Relaxed crystal structures

HgMoO4 (C2/c), relaxed in PBE:
{"group": "C2/c", "cell": {"a": 11.24, "b": 6.412, "c": 5.238, "beta": 110.37}, "sites": [["Hg", "4c", 0.25, 0.25, 0], ["Mo", "4e", 0, 0.1862, 0.25], ["O", "8f", 0.0995, 0.0882, 0.034], ["O", "8f", 0.1109, 0.3524, 0.465]]}

CaMoO4 (I41/a), relaxed in PBE:
{"group": "I4_1/a", "origin": 2, "cell": {"a": 5.283, "c": 11.582}, "sites": [["Ca", "4b", 0, 0.25, 0.625], ["Mo", "4a", 0, 0.25, 0.125], ["O", "16f", 0.1461, 0.0064, 0.2087]]}

La2MoO6 (I-42m), relaxed in PBE:
{"group": "I-42m", "cell": {"a": 4.318, "c": 16.245}, "sites": [["La", "4e", 0, 0, 0.3199], ["Mo", "2a", 0, 0, 0], ["O", "4d", 0, 0.5, 0.25], ["O", "8i", 0.2306, 0.2306, 0.0666]]}

La2MoO6 (Ccce), relaxed in PBE:
{"group": "Ccce", "origin": 2, "cell": {"a": 5.837, "b": 16.129, "c": 5.847}, "sites": [["La", "8f", 0, 0.5765, 0.25], ["Mo", "4a", 0, 0.25, 0.25], ["O", "8h", 0.25, 0, 0.0063], ["O", "16i", 0.1674, 0.1793, 0.4166]]}

La2MoO6 (C2/c), relaxed in PBE:
{"group": "C2/c", "cell": {"a": 14.912, "b": 4.558, "c": 8.412, "beta": 106.84}, "sites": [["La", "8f", 0.1737, 0.4953, 0.0867], ["Mo", "4e", 0, 0.0208, 0.25], ["O", "8f", 0.2417, 0.9704, 0.1214], ["O", "8f", -0.001, 0.2594, 0.0827], ["O", "8f", 0.1033, 0.8037, 0.3019]]}

Y2Mo3O12 (R32), relaxed in PBE:
{"group": "R32", "cell": {"a": 9.63, "c": 14.052}, "sites": [["Y", "6c", 0, 0, 0.2015], ["Mo", "9d", 0.2758, 0, 0], ["O", "18f", 0.1365, -0.0669, 0.0953], ["O", "18f", 0.4614, 0.1626, 0.0393]]}

HfMoO5 (C2/c), relaxed in PBE:
{"group": "C2/c", "cell": {"a": 8.04, "b": 8.802, "c": 7.82, "beta": 116.76}, "sites": [["Hf", "4b", 0, 0.5, 0], ["Mo", "4e", 0, 0.1413, 0.25], ["O", "4e", 0, 0.5463, 0.25], ["O", "8f", 0.2024, 0.0268, 0.3638], ["O", "8f", 0.0191, 0.2627, 0.0787]]}

La2Mo3O12 (C222), relaxed in PBE:
{"group": "C222", "cell": {"a": 7.635, "b": 13.188, "c": 7.155}, "sites": [["La", "4k", 0.25, 0.25, 0.184], ["Mo", "2a", 0, 0, 0], ["Mo", "4k", 0.25, 0.25, 0.6541], ["O", "8l", 0.1396, 0.0807, 0.1313], ["O", "8l", 0.433, 0.2256, 0.8078], ["O", "8l", 0.2834, 0.3485, 0.4937]]}
